Relaxed point defects in CuTaTi5O13 (Cm)

Each is one defect in a periodic cell, named by the atoms that it adds and removes. Nearby atoms may have rearranged, and its site needn't be the most stable one. Unless it was free, the lattice is the bulk crystal's, which may come from another functional.

One O vacancy (Cu3O38Ta3Ti15, charge +2), loosely relaxed in r2SCAN:
59
Lattice="7.6218 -5.6006 -0.1547 7.6218 5.6006 -0.1547 -1.716 0 9.3079" pbc="T T T"
O 15.202 0.002 -0.286
Ta 1.673 0.002 0.622
O 12.648 0.002 0.605
Ta 9.248 -1.896 0.672
Ta 9.248 1.9 0.672
O 5.082 -1.908 0.794
O 5.081 1.911 0.794
O 9.834 -3.766 0.851
O 9.707 0.002 0.877
O 9.834 3.769 0.852
Ti 11.551 0.002 1.954
O 10.975 -1.864 2.09
O 10.975 1.868 2.09
Ti 4.047 -1.933 2.162
O 3.403 0.002 2.238
Ti 4.047 1.937 2.163
O 8.332 -1.902 2.407
O 8.332 1.906 2.407
O 0.761 0.002 2.558
Cu 14.332 0.002 2.857
O 12.654 0.003 3.51
Ti 2.174 0.002 3.673
O 10.013 0.002 3.737
O 5.078 -1.796 3.761
Ti 9.462 -1.841 3.803
O 5.078 1.801 3.761
Ti 9.461 1.844 3.804
O 2.41 -1.868 3.887
O 2.409 1.872 3.886
Cu 6.726 -1.744 4.641
Cu 6.724 1.755 4.643
O 11.102 -1.867 5.146
Ti 11.7 0.002 5.143
O 11.102 1.871 5.146
Ti 3.999 -1.898 5.322
Ti 3.998 1.902 5.323
O 8.432 -1.845 5.358
O 3.233 0.002 5.388
O 8.431 1.85 5.358
O 12.809 0.002 6.491
O 5.145 -1.761 6.658
O 10.189 0.002 6.736
O 5.145 1.766 6.658
O 2.522 -1.873 6.934
Ti 9.603 -1.844 6.899
Ti 9.603 1.848 6.9
O 2.521 1.878 6.935
Ti 2.31 0.002 7.242
O 3.736 -3.747 8.131
O 3.735 3.752 8.132
Ti 11.84 0.002 8.161
O 8.525 -1.831 8.281
O 0.811 0.001 8.252
O 3.767 0.002 8.302
O 8.525 1.834 8.281
Ti 4.269 -1.977 8.368
Ti 4.269 1.982 8.369
O 5.904 -2.068 9.143
O 5.904 2.074 9.143

One Cu vacancy (Cu2O39Ta3Ti15, charge -1), loosely relaxed in r2SCAN:
59
Lattice="7.6218 -5.6006 -0.1547 7.6218 5.6006 -0.1547 -1.716 0 9.3079" pbc="T T T"
Ta 9.225 -1.872 0.636
O 12.621 0.002 0.559
Ta 9.224 1.873 0.636
O 9.752 -3.733 0.849
O 5.014 -1.872 0.754
Ta 1.59 0.003 0.816
O 9.72 0.001 0.837
O 5.015 1.874 0.754
O 9.751 3.736 0.851
Ti 11.617 0.001 1.992
Ti 3.983 -1.86 2.148
O 10.967 -1.868 2.065
Ti 3.983 1.862 2.147
O 10.966 1.871 2.065
O 3.376 0.001 2.219
O 8.332 -1.879 2.398
O 8.332 1.88 2.398
O 0.727 0.003 2.568
O 12.678 0.001 3.485
O 5.119 -1.859 3.689
O 10.024 0.001 3.708
O 5.12 1.863 3.688
Ti 9.51 -1.868 3.771
Ti 9.51 1.867 3.771
O 2.436 -1.864 3.869
O 2.439 1.866 3.868
Ti 1.846 0 3.981
Cu 6.78 -1.806 4.529
Cu 6.779 1.807 4.531
O 11.116 -1.863 5.112
Ti 11.738 0.001 5.066
O 11.116 1.865 5.111
Ti 4.057 -1.867 5.271
O 8.459 -1.862 5.321
O 3.536 0.002 5.262
Ti 4.058 1.869 5.271
O 8.459 1.861 5.322
O 0.908 0.001 5.525
O 12.792 0.001 6.476
O 5.187 -1.878 6.63
O 5.187 1.88 6.63
O 10.16 0.001 6.729
O 2.566 -1.866 6.886
Ti 9.648 -1.859 6.88
O 2.566 1.869 6.888
Ti 9.648 1.862 6.88
Ti 1.994 0.001 7.037
O 3.722 -3.728 8.123
O 3.754 0.001 8.135
Ti 11.825 0.001 8.15
O 3.722 3.731 8.124
O 8.506 -1.871 8.232
O 8.507 1.875 8.233
Ti 4.197 -1.863 8.311
Ti 4.197 1.866 8.311
O 0.899 0 8.425
O 13.481 0 8.986
O 5.859 -1.884 9.138
O 5.859 1.887 9.137

One Ti vacancy (Cu3O39Ta3Ti14, charge -4), loosely relaxed in r2SCAN:
59
Lattice="7.6218 -5.6006 -0.1547 7.6218 5.6006 -0.1547 -1.716 0 9.3079" pbc="T T T"
O 15.188 -0.001 -0.218
O 12.492 0 0.404
Ta 9.257 -1.887 0.639
Ta 9.257 1.888 0.64
O 9.622 0 0.746
O 5.059 -1.851 0.767
Ta 1.592 0 0.832
O 5.058 1.851 0.767
O 9.802 -3.762 0.857
O 9.802 3.762 0.857
O 11.008 -1.882 2.028
Ti 11.735 0.001 1.971
O 11.009 1.882 2.028
Ti 4.008 -1.861 2.149
Ti 4.008 1.861 2.149
O 3.438 0 2.229
O 8.405 -1.952 2.403
O 8.406 1.952 2.403
O 0.777 0 2.6
O 13.064 0.002 3.081
O 10.04 0 3.549
O 5.144 -1.873 3.69
O 5.145 1.874 3.69
O 2.481 -1.849 3.839
Ti 9.635 -1.801 3.798
O 2.482 1.85 3.839
Ti 9.635 1.801 3.799
Ti 1.906 0 4.002
Cu 6.796 -1.827 4.528
Cu 6.796 1.829 4.528
Cu 13.005 0.001 4.853
O 11.064 -1.935 5.159
O 11.065 1.936 5.158
Ti 4.045 -1.905 5.272
O 8.479 -1.819 5.291
O 3.537 0 5.273
O 8.479 1.82 5.292
Ti 4.045 1.905 5.272
O 0.914 0 5.523
O 5.215 -1.839 6.63
O 12.852 0 6.603
O 5.215 1.839 6.63
O 2.576 -1.838 6.898
Ti 9.69 -1.837 6.86
O 10.019 0 6.92
O 2.576 1.838 6.898
Ti 9.691 1.837 6.861
Ti 2.013 0 7.044
Ti 11.864 0 8.026
O 3.738 -3.681 8.102
O 3.738 3.681 8.102
O 8.509 -1.982 8.217
O 3.771 0 8.154
O 8.508 1.982 8.217
Ti 4.227 -1.869 8.293
Ti 4.227 1.869 8.293
O 0.882 0 8.407
O 5.879 -1.951 9.148
O 5.878 1.952 9.148

One Ti vacancy (Cu3O39Ta3Ti14, charge -3, atomic moments summing to 0.9 μB), loosely relaxed in r2SCAN:
59
Lattice="7.6218 -5.6006 -0.1547 7.6218 5.6006 -0.1547 -1.716 0 9.3079" pbc="T T T"
O 15.173 -0.001 -0.26
O 12.57 0 0.473
Ta 9.246 -1.878 0.646
Ta 9.246 1.878 0.646
O 9.778 -3.754 0.848
O 5.05 -1.849 0.76
Ta 1.579 0 0.818
O 9.701 0 0.766
O 5.049 1.849 0.76
O 9.779 3.754 0.848
O 11.022 -1.885 2.028
Ti 11.682 0 1.972
O 11.022 1.885 2.028
Ti 4.006 -1.851 2.142
Ti 4.005 1.851 2.142
O 3.403 0 2.209
O 8.411 -1.923 2.41
O 8.411 1.924 2.41
O 0.747 0 2.583
O 12.976 0.001 3.178
O 10.083 0 3.542
O 5.143 -1.848 3.685
O 5.143 1.849 3.685
O 2.471 -1.851 3.838
Ti 9.657 -1.8 3.802
Ti 9.658 1.8 3.802
O 2.471 1.851 3.837
Ti 1.882 0 3.988
Cu 6.824 -1.754 4.468
Cu 6.825 1.755 4.465
Cu 13.137 0.001 4.915
O 11.091 -1.931 5.152
O 11.09 1.931 5.152
Ti 4.042 -1.896 5.268
O 8.491 -1.787 5.284
O 3.505 0 5.275
O 8.491 1.788 5.284
Ti 4.042 1.897 5.268
O 0.878 0 5.509
O 5.204 -1.845 6.63
O 12.904 0.001 6.619
O 5.203 1.846 6.63
O 2.564 -1.844 6.894
Ti 9.679 -1.843 6.864
O 10.069 0 6.938
O 2.564 1.844 6.894
Ti 9.679 1.843 6.864
Ti 1.996 0 7.03
O 3.736 -3.692 8.115
O 3.751 0 8.144
Ti 11.809 0.001 8.071
O 3.736 3.693 8.116
O 8.508 -1.963 8.215
O 8.507 1.963 8.215
Ti 4.222 -1.858 8.289
Ti 4.222 1.86 8.289
O 0.868 0 8.397
O 5.873 -1.902 9.149
O 5.873 1.903 9.149

One Ta vacancy (Cu3O39Ta2Ti15, charge -5), loosely relaxed in r2SCAN:
59
Lattice="7.6218 -5.6006 -0.1547 7.6218 5.6006 -0.1547 -1.716 0 9.3079" pbc="T T T"
O 15.162 0 -0.176
Ta 9.259 -1.938 0.641
O 12.557 0 0.63
Ta 9.261 1.939 0.641
O 5.036 -1.842 0.744
O 5.036 1.843 0.745
O 9.873 -3.669 0.87
O 9.74 0 0.873
O 9.872 3.67 0.871
Ti 3.865 -1.813 2.049
Ti 11.541 0.001 2.007
Ti 3.865 1.813 2.049
O 10.968 -1.842 2.133
O 10.969 1.843 2.134
O 8.318 -1.85 2.404
O 3.508 0 2.437
O 8.319 1.85 2.404
O 0.435 0 2.787
O 12.688 0 3.552
O 5.096 -1.986 3.692
Ti 1.829 0 3.739
O 9.996 0 3.744
O 5.096 1.987 3.692
Ti 9.497 -1.877 3.777
Ti 9.498 1.877 3.777
O 2.419 -1.89 3.858
O 2.419 1.89 3.858
Cu -0.779 0.001 4.434
Cu 6.764 -2.035 4.516
Cu 6.764 2.035 4.516
O 11.1 -1.861 5.129
O 11.1 1.861 5.129
Ti 4.057 -1.844 5.244
O 3.616 0.001 5.238
Ti 11.68 0.001 5.156
Ti 4.057 1.845 5.244
O 8.44 -1.935 5.317
O 8.44 1.935 5.317
O 0.879 0.001 5.423
O 12.791 0 6.491
O 5.204 -1.9 6.608
O 10.087 0 6.624
O 5.205 1.901 6.608
O 2.586 -1.886 6.871
Ti 9.698 -1.854 6.899
O 2.587 1.887 6.871
Ti 9.698 1.855 6.899
Ti 1.942 0.001 7.024
O 3.714 -3.721 8.143
O 3.804 0.001 8.128
O 3.715 3.722 8.143
O 8.505 -1.798 8.211
O 0.844 0 8.237
O 8.505 1.799 8.212
Ti 4.213 -1.864 8.31
Ti 12.027 0.001 8.332
Ti 4.213 1.865 8.31
O 5.874 -1.935 9.125
O 5.875 1.936 9.125

One Ta vacancy (Cu3O39Ta2Ti15, charge -4, atomic moments summing to 1 μB), loosely relaxed in r2SCAN:
59
Lattice="7.6218 -5.6006 -0.1547 7.6218 5.6006 -0.1547 -1.716 0 9.3079" pbc="T T T"
O 15.211 0 -0.259
Ta 9.279 -1.93 0.63
O 12.626 0 0.59
Ta 9.279 1.931 0.63
O 5.019 -1.846 0.713
O 5.019 1.847 0.713
O 9.852 -3.67 0.871
O 9.793 0.001 0.858
O 9.852 3.671 0.872
Ti 11.578 0.001 1.949
Ti 3.855 -1.803 2.029
Ti 3.854 1.804 2.029
O 10.986 -1.845 2.119
O 10.986 1.847 2.119
O 8.321 -1.823 2.374
O 3.422 0 2.438
O 8.32 1.824 2.374
O 0.175 0 3.175
O 12.677 0.001 3.54
O 5.075 -1.927 3.684
O 9.996 0 3.726
O 5.074 1.928 3.684
Ti 9.469 -1.867 3.761
Ti 1.802 0 3.812
Ti 9.469 1.867 3.761
O 2.357 -1.883 3.855
O 2.357 1.883 3.854
Cu 6.72 -1.911 4.591
Cu 6.72 1.91 4.59
Cu -0.879 0.001 4.794
O 11.087 -1.872 5.103
Ti 11.623 0.001 5.117
O 11.087 1.873 5.103
Ti 4.026 -1.837 5.225
O 3.496 0 5.221
Ti 4.026 1.838 5.224
O 8.435 -1.879 5.321
O 8.435 1.88 5.321
O 0.868 0.001 5.524
O 13.031 0.001 6.191
O 5.201 -1.862 6.561
O 10.201 0 6.626
O 5.2 1.863 6.56
O 2.583 -1.892 6.891
Ti 9.717 -1.86 6.885
O 2.582 1.893 6.891
Ti 9.717 1.861 6.885
Ti 1.977 0 7.116
O 3.792 -3.737 8.084
O 3.833 0 8.125
O 3.793 3.738 8.084
O 8.554 -1.79 8.212
O 8.554 1.791 8.212
Ti 4.24 -1.866 8.304
O 0.899 0 8.342
Ti 12.066 0 8.271
Ti 4.24 1.867 8.304
O 5.9 -1.923 9.092
O 5.9 1.923 9.092

One interstitial O atom (Cu3O40Ta3Ti15, charge -2), loosely relaxed in r2SCAN:
61
Lattice="7.6218 -5.6006 -0.1547 7.6218 5.6006 -0.1547 -1.716 0 9.3079" pbc="T T T"
O 8.024 -3.728 -0.079
Ta 9.024 -2.083 0.44
O 12.64 0.029 0.568
Ta 1.397 0.236 0.591
Ta 9.27 1.873 0.633
O 5.02 -1.89 0.723
O 9.79 -0.04 0.845
O 5.246 1.871 0.841
O 9.791 3.777 0.845
O 2.533 1.874 1.012
Ti 11.538 -0.027 1.913
Ti 3.915 -1.833 2.065
Ti 4.096 1.87 2.149
O 10.961 1.87 2.071
O 11.152 -1.862 2.219
O 8.428 -1.982 2.296
O 3.528 0.003 2.37
O 0.807 0.125 2.449
O 8.332 1.867 2.389
O 12.724 0.072 3.53
O 5.1 -1.932 3.684
Ti 9.588 -1.872 3.681
O 10.043 0.006 3.701
Ti 1.965 0.012 3.836
O 5.164 1.869 3.795
Ti 9.495 1.87 3.756
O 2.419 -1.866 3.855
O 2.484 1.87 3.875
Cu 6.793 -5.548 4.447
Cu 6.79 -1.92 4.448
Cu 6.79 1.867 4.659
O 11.124 -1.854 5.124
Ti 11.691 0.015 5.089
O 11.107 1.87 5.117
Ti 4.068 -1.876 5.243
O 8.476 -1.875 5.213
O 3.502 -0.007 5.279
Ti 4.049 1.87 5.296
O 8.491 1.869 5.329
O 0.855 0.012 5.368
O 12.801 0.037 6.468
O 5.178 -1.897 6.622
O 10.157 -0.012 6.71
O 5.179 1.869 6.66
Ti 9.601 -1.865 6.825
O 2.503 1.87 6.83
O 2.535 -1.849 6.865
Ti 9.697 1.87 6.905
Ti 1.979 0.004 6.982
O 3.725 -3.732 8.107
O 8.403 -1.864 8.129
O 3.626 0.039 8.109
O 3.625 3.7 8.109
Ti 11.845 -0.053 8.164
O 8.534 1.867 8.227
Ti 4.223 -1.815 8.318
O 0.782 0.006 8.287
Ti 4.226 1.868 8.358
O 5.77 -1.224 9.096
O 5.916 1.872 9.099
O 5.77 4.966 9.098

One interstitial Cu atom (Cu4O39Ta3Ti15, charge +1), loosely relaxed in r2SCAN:
61
Lattice="7.6218 -5.6006 -0.1547 7.6218 5.6006 -0.1547 -1.716 0 9.3079" pbc="T T T"
O 7.6 -5.573 -0.122
O 7.595 -1.921 -0.136
O 7.589 1.96 -0.123
O 12.641 0.034 0.626
Ta 9.233 -1.861 0.676
Ta 9.231 1.914 0.678
O 5.03 -1.843 0.775
Ta 1.66 0.026 0.787
O 5.019 1.898 0.769
O 9.781 -3.718 0.881
O 9.723 0.029 0.887
O 9.786 3.77 0.883
Ti 11.521 0.026 1.974
O 10.974 -1.84 2.096
O 10.973 1.897 2.104
Ti 4.025 -1.844 2.184
Ti 4.01 1.902 2.173
O 3.371 0.026 2.267
O 8.348 -1.871 2.434
O 8.335 1.929 2.449
O 0.758 0.018 2.605
Cu 14.358 0.004 3.035
O 12.622 0.019 3.519
O 5.156 -1.865 3.725
O 5.154 1.923 3.705
Ti 9.502 -1.856 3.815
O 10.021 0.023 3.761
Ti 9.529 1.906 3.812
O 2.478 -1.835 3.907
O 2.479 1.891 3.903
Ti 1.993 0.031 4.001
Cu 6.878 1.919 4.395
Cu 6.774 -1.867 4.665
Ti 11.643 0.02 5.136
O 11.128 -1.838 5.156
O 11.136 1.884 5.153
Ti 4.105 -1.856 5.307
O 3.585 0.031 5.301
Ti 4.125 1.914 5.304
O 8.481 -1.868 5.38
O 8.482 1.919 5.362
O 0.984 0.025 5.555
Cu -0.739 0.003 6.112
O 12.839 0.022 6.497
O 5.234 -1.872 6.663
O 5.215 1.93 6.681
O 10.213 0.031 6.756
O 2.603 -1.843 6.926
Ti 9.658 -1.84 6.931
O 2.601 1.9 6.934
Ti 9.642 1.899 6.92
Ti 2.147 0.03 7.126
O 3.74 -3.718 8.165
O 3.794 0.024 8.175
O 3.747 3.781 8.173
O 8.536 -1.831 8.289
Ti 11.816 0.028 8.254
O 8.525 1.893 8.285
Ti 4.235 -1.877 8.352
O 0.898 0.024 8.406
Ti 4.232 1.921 8.352

One interstitial Ti atom (Cu3O39Ta3Ti16, charge +4), loosely relaxed in r2SCAN:
61
Lattice="7.6218 -5.6006 -0.1547 7.6218 5.6006 -0.1547 -1.716 0 9.3079" pbc="T T T"
Ta 9.254 -1.869 0.629
O 12.622 0.014 0.657
Ta 9.225 1.879 0.656
O 9.739 -3.756 0.841
O 5.044 -1.867 0.752
Ta 1.602 -0.015 0.81
O 9.739 0.019 0.837
O 5 1.85 0.815
O 9.783 3.733 0.878
Ti 4.028 -1.868 2.142
O 10.968 -1.867 2.094
Ti 11.531 0.004 2.072
O 10.932 1.868 2.083
O 3.31 -0.004 2.24
Ti 3.907 1.86 2.23
O 8.346 -1.867 2.389
O 8.286 1.826 2.391
O 0.666 0.039 2.547
O 12.72 0.035 3.543
O 5.098 -1.87 3.712
O 10.1 -0.007 3.72
O 5.096 1.831 3.698
Ti 9.499 1.888 3.748
Ti 9.463 -1.867 3.773
O 2.393 -1.868 3.899
Ti 1.879 -0.023 3.905
O 2.479 1.873 3.877
Cu 6.848 -5.473 4.31
Cu 6.848 1.739 4.31
Cu 6.752 -1.873 4.579
O 11.063 -1.867 5.135
Ti 11.647 0.007 5.079
O 11.126 1.833 5.154
Ti 4.026 1.861 5.237
Ti 4.049 -1.867 5.291
O 3.505 0.032 5.308
O 8.453 1.792 5.307
O 8.436 -1.869 5.361
O 0.83 0.072 5.462
O 12.969 -0.365 6.394
O 5.358 2.236 6.539
O 5.173 -1.867 6.637
Ti 9.616 -1.869 6.837
O 10.283 -0.007 6.839
Ti 9.586 1.884 6.847
O 2.511 -1.867 6.85
Ti 1.965 -0.018 7.002
O 2.663 1.872 6.989
Ti 5.722 3.732 7.514
O 3.757 -3.706 8.135
O 3.757 -0.027 8.135
O 3.944 3.73 8.123
O 8.453 1.92 8.212
Ti 4.26 -1.865 8.341
O 8.64 -1.871 8.293
O 0.832 -0.052 8.366
Ti 11.669 0.144 8.364
Ti 4.049 1.725 8.525
O 5.872 2.212 9.026
O 5.871 5.252 9.026
O 5.907 -1.872 9.111

One interstitial Ti atom (Cu3O39Ta3Ti16, charge +3, atomic moments summing to 0.9 μB), loosely relaxed in r2SCAN:
61
Lattice="7.6218 -5.6006 -0.1547 7.6218 5.6006 -0.1547 -1.716 0 9.3079" pbc="T T T"
Ta 9.243 -1.868 0.628
O 12.631 0.032 0.656
Ta 9.238 1.876 0.66
O 9.735 -3.75 0.833
O 5.035 -1.867 0.752
Ta 1.612 -0.013 0.814
O 9.738 0.013 0.832
O 5.009 1.836 0.815
O 9.783 3.733 0.875
O 10.974 -1.867 2.086
Ti 11.552 0 2.072
O 10.942 1.868 2.08
Ti 4.023 -1.867 2.151
O 3.318 -0.004 2.234
Ti 3.928 1.864 2.226
O 8.345 -1.867 2.388
O 8.298 1.821 2.392
O 0.675 0.043 2.547
O 12.73 0.034 3.536
O 5.106 -1.868 3.708
O 10.099 -0.008 3.711
O 5.107 1.83 3.69
Ti 9.476 -1.867 3.768
Ti 9.508 1.879 3.758
O 2.403 -1.868 3.889
Ti 1.885 -0.015 3.913
O 2.476 1.874 3.865
Cu 6.865 -5.471 4.303
Cu 6.865 1.735 4.301
Cu 6.747 -1.873 4.596
O 11.062 -1.867 5.134
Ti 11.67 0.001 5.104
O 11.129 1.839 5.147
Ti 4.052 -1.867 5.291
O 3.508 0.028 5.299
O 8.457 1.803 5.308
Ti 4.046 1.866 5.256
O 8.439 -1.868 5.35
O 0.836 0.063 5.464
O 12.934 -0.345 6.396
O 5.323 2.213 6.539
O 5.183 -1.866 6.629
O 2.523 -1.866 6.85
Ti 9.61 -1.868 6.838
O 10.245 -0.001 6.816
Ti 9.6 1.883 6.853
Ti 1.979 -0.014 7.01
O 2.629 1.869 6.967
Ti 5.718 3.725 7.597
O 3.748 -3.708 8.115
O 3.748 -0.024 8.115
O 8.463 1.915 8.217
O 3.861 3.734 8.17
Ti 4.236 -1.864 8.337
O 8.598 -1.869 8.271
Ti 11.665 0.103 8.334
O 0.841 -0.048 8.372
Ti 4.047 1.768 8.494
O 5.89 -1.867 9.117
O 5.881 2.187 9.052
O 5.877 5.265 9.05

One interstitial Ta atom (Cu3O39Ta4Ti15, charge +5), loosely relaxed in r2SCAN:
61
Lattice="7.6218 -5.6006 -0.1547 7.6218 5.6006 -0.1547 -1.716 0 9.3079" pbc="T T T"
Ta 9.436 1.881 0.494
Ta 9.175 -1.867 0.645
Ta 1.815 -0.014 0.65
O 2.414 -1.867 0.782
O 5.169 -1.867 0.769
O 9.707 -3.75 0.859
O 9.703 0.016 0.859
O 13.067 -0.537 1.046
O 5.446 2.396 1.189
Ta 6.918 3.734 1.243
O 10.978 1.84 1.921
Ti 4.092 -1.867 2.106
O 10.927 -1.868 2.137
O 3.356 0.027 2.078
Ti 11.623 -0.05 2.063
Ti 4.005 1.917 2.213
O 8.198 2.385 2.222
O 8.267 -1.867 2.372
O 0.576 -0.518 2.377
O 12.679 0.075 3.582
O 5.111 -1.866 3.709
O 9.979 0.048 3.655
O 5.057 1.798 3.734
Ti 9.353 1.935 3.734
O 2.415 -1.867 3.808
Ti 9.374 -1.869 3.768
O 2.354 1.819 3.813
Ti 1.731 -0.067 3.888
Cu 6.667 -1.867 4.798
Cu 6.572 -5.484 4.988
Ti 11.504 0.009 5.028
Cu 6.569 1.753 4.99
O 11.075 -1.867 5.053
O 10.965 1.883 5.098
Ti 4.007 -1.866 5.217
Ti 3.885 1.858 5.184
O 3.344 -0.015 5.252
O 8.405 1.874 5.277
O 8.432 -1.865 5.379
O 0.784 -0.006 5.433
O 12.87 0.099 6.361
O 5.247 1.767 6.518
O 5.129 -1.866 6.586
O 10.239 -0.014 6.716
Ti 9.675 1.869 6.826
O 2.508 -1.867 6.945
Ti 9.606 -1.866 6.915
O 2.616 1.882 6.871
Ti 2.052 -0.001 6.982
Ti 11.96 0.008 7.907
O 8.377 1.727 8.066
Ti 4.336 1.858 8.066
O 3.803 3.735 8.103
O 3.703 -3.796 8.177
O 0.755 0.14 8.222
O 3.702 0.062 8.178
Ti 4.217 -1.868 8.305
O 8.61 -1.866 8.338
O 5.893 -1.871 9.028
O 5.909 2.414 9.149
O 5.908 5.054 9.152

O in place of one Cu atom (Cu2O40Ta3Ti15, charge +1), loosely relaxed in r2SCAN:
60
Lattice="7.6218 -5.6006 -0.1547 7.6218 5.6006 -0.1547 -1.716 0 9.3079" pbc="T T T"
O 12.63 -0.002 0.528
Ta 9.228 -1.879 0.641
Ta 9.232 1.888 0.627
O 5.021 -1.864 0.724
Ta 1.598 0.018 0.724
O 9.789 -3.741 0.846
O 9.697 0.007 0.838
O 5.038 1.884 0.766
O 9.785 3.764 0.829
Ti 11.615 0.003 1.942
O 10.959 1.871 2.04
Ti 3.999 -1.877 2.117
O 10.954 -1.864 2.061
Ti 4.037 1.915 2.165
O 3.389 0.021 2.274
O 8.31 -1.895 2.405
O 8.313 1.934 2.385
O 0.716 -0.002 2.509
O 12.64 -0.005 3.463
O 5.089 -1.854 3.702
O 9.978 0.003 3.712
Ti 9.502 1.858 3.723
O 2.443 -1.866 3.809
Ti 9.49 -1.859 3.762
Ti 1.952 -0.011 3.757
O 5.185 2.057 3.766
O 2.423 1.856 3.863
Cu 6.701 -1.884 4.635
Cu 6.819 2.815 4.669
Ti 11.693 0.009 5.032
O 11.07 -1.862 5.119
O 11.076 1.872 5.098
Ti 4.004 -1.873 5.268
O 8.426 -1.891 5.306
O 3.406 0.006 5.3
Ti 4.025 1.887 5.271
O 8.408 1.972 5.26
O 0.796 -0.387 5.438
O 7.257 4.485 5.39
O 12.752 0.008 6.442
O 5.208 -1.851 6.567
O 5.173 1.893 6.608
O 10.109 0.011 6.715
O 2.585 -1.878 6.891
Ti 9.608 -1.85 6.874
O 2.508 1.86 6.858
Ti 9.614 1.863 6.863
Ti 2.145 -0.005 7.117
O 3.711 -3.733 8.092
O 3.759 0.005 8.146
Ti 11.814 -0.004 8.114
O 3.696 3.726 8.098
O 8.491 -1.863 8.238
O 8.486 1.889 8.215
Ti 4.229 -1.915 8.302
Ti 4.228 1.913 8.313
O 0.902 0.008 8.363
O 13.488 0.011 8.925
O 5.865 -1.954 9.121
O 5.861 1.937 9.123

O in place of one Cu atom (Cu2O40Ta3Ti15, charge -1), loosely relaxed in r2SCAN:
60
Lattice="7.6218 -5.6006 -0.1547 7.6218 5.6006 -0.1547 -1.716 0 9.3079" pbc="T T T"
O 12.655 0 0.52
Ta 9.241 -1.882 0.646
Ta 9.241 1.882 0.646
O 5.048 -1.874 0.717
O 5.049 1.873 0.717
O 9.777 -3.732 0.836
Ta 1.623 0 0.771
O 9.73 0 0.815
O 9.777 3.732 0.835
Ti 11.601 0 1.909
O 10.951 -1.876 2.045
O 10.951 1.875 2.045
Ti 3.996 -1.854 2.112
Ti 3.997 1.854 2.112
O 3.382 0 2.217
O 8.299 -1.869 2.361
O 0.707 -0.001 2.424
O 8.299 1.868 2.361
O 12.607 0 3.433
O 5.072 -1.868 3.671
O 9.928 -0.001 3.727
O 5.073 1.868 3.67
Ti 9.407 -1.87 3.787
Ti 9.407 1.869 3.787
O 2.31 -1.848 3.893
O 2.309 1.848 3.894
Ti 1.676 -0.001 3.972
O -0.046 -0.003 4.703
Cu 6.555 -1.874 5.017
Ti 11.668 -0.001 4.995
Cu 6.555 1.871 5.017
O 11.05 -1.868 5.076
O 11.048 1.867 5.077
Ti 3.978 -1.865 5.215
Ti 3.979 1.863 5.215
O 3.427 0 5.258
O 8.411 -1.889 5.36
O 8.411 1.889 5.36
O 0.794 0.001 5.851
O 12.751 0 6.387
O 5.22 -1.876 6.526
O 5.22 1.875 6.526
O 10.138 0 6.726
O 2.615 -1.882 6.908
Ti 9.655 -1.855 6.878
O 2.615 1.881 6.908
Ti 9.655 1.854 6.878
Ti 2.149 0 7.118
O 3.772 -3.74 8.09
O 3.864 0 8.112
Ti 11.878 0 8.092
O 3.772 3.74 8.09
O 8.543 -1.873 8.242
O 8.543 1.872 8.243
Ti 4.238 -1.902 8.301
Ti 4.238 1.901 8.301
O 1.119 -0.001 8.535
O 5.904 -1.94 9.071
O -1.68 0.001 9.142
O 5.904 1.939 9.07

O in place of one Cu atom (Cu2O40Ta3Ti15, charge -3), loosely relaxed in r2SCAN:
60
Lattice="7.6218 -5.6006 -0.1547 7.6218 5.6006 -0.1547 -1.716 0 9.3079" pbc="T T T"
O 12.704 -0.063 0.541
Ta 9.264 1.811 0.643
O 5.053 -1.95 0.683
Ta 9.241 -1.903 0.665
O 5.076 1.899 0.717
Ta 1.644 -0.05 0.848
O 9.803 -0.043 0.78
O 9.754 3.673 0.816
O 9.714 -3.759 0.904
Ti 11.648 -0.056 1.928
O 10.997 -1.916 2.025
O 3.462 -0.015 2.001
O 11.01 1.809 1.99
Ti 3.987 -1.874 2.096
Ti 4.016 1.816 2.103
O 8.347 -1.749 2.378
O 8.348 1.787 2.355
O 0.643 -0.126 2.477
O 12.689 -0.088 3.449
O 5.039 -1.751 3.596
O 10.037 -0.024 3.71
O 5.083 1.811 3.671
O 2.461 -1.977 3.817
Ti 9.49 1.888 3.785
Ti 9.401 -1.83 3.858
O 2.334 1.881 3.896
O 7.231 -3.706 4.12
Ti 0.824 0.703 4.099
Ti 11.72 -0.034 5.001
O 11.094 -1.892 5.084
Ti 3.972 -1.827 5.103
O 11.097 1.823 5.109
Cu 6.574 1.871 5.075
Ti 3.978 1.789 5.211
O 8.449 1.857 5.346
Cu 6.462 -2.694 5.445
O 3.549 -0.02 5.371
O 8.488 -1.748 5.453
O 0.815 -0.179 5.711
O 12.816 -0.031 6.394
O 5.232 1.891 6.535
O 5.193 -1.953 6.555
O 10.204 -0.026 6.757
O 2.592 -1.912 6.936
Ti 9.697 -1.876 6.907
O 2.583 1.84 6.895
Ti 9.695 1.825 6.871
Ti 2.032 -0.059 7.041
O 3.787 -3.784 8.101
O 3.852 -0.023 8.13
Ti 11.913 -0.029 8.098
O 3.825 3.702 8.088
O 8.545 1.83 8.215
Ti 4.23 -1.905 8.276
O 8.583 -1.936 8.284
Ti 4.247 1.829 8.283
O 0.997 -0.002 8.485
O 5.914 -1.938 9.08
O 5.915 1.805 9.074
O -1.671 -0.016 9.194
